Relaxed point defects in La3Fe4Si4 (I4/mmm)

Each is one defect in a periodic cell, named by the atoms that it adds and removes. Nearby atoms may have rearranged, and its site needn't be the most stable one. Unless it was free, the lattice is the bulk crystal's, which may come from another functional.

One interstitial He atom (Fe8HeLa6Si8), relaxed in r2SCAN with the lattice free:
23
Lattice="-4.0754 4.0763 -0.0023 -2.083 -2.0889 -12.6459 -0.0231 -0.0105 25.2869" pbc="T T T"
Si -4.077 -0.088 -11.301
Fe -2.023 -0.065 -2.541
Fe -4.061 1.973 -2.537
Si -6.126 1.949 -1.343
La -4.091 -0.095 0.001
Fe -2.028 -0.067 2.528
Fe -4.066 1.971 2.509
Si -4.088 -0.094 3.765
Si -4.046 4.035 3.767
La -6.097 1.936 4.821
La -2.039 2.004 4.825
La -4.105 -0.061 7.822
La -4.036 3.998 7.823
Si -6.135 1.948 8.878
Si -2.007 1.989 8.881
Fe -2.035 -0.07 10.12
Fe -4.072 1.968 10.137
La -6.142 1.94 12.643
Si -4.053 4.031 13.987
Fe -2.04 -0.073 15.189
Fe -4.078 1.966 15.182
He -2.043 -0.074 18.967
Si -2.021 1.986 23.948
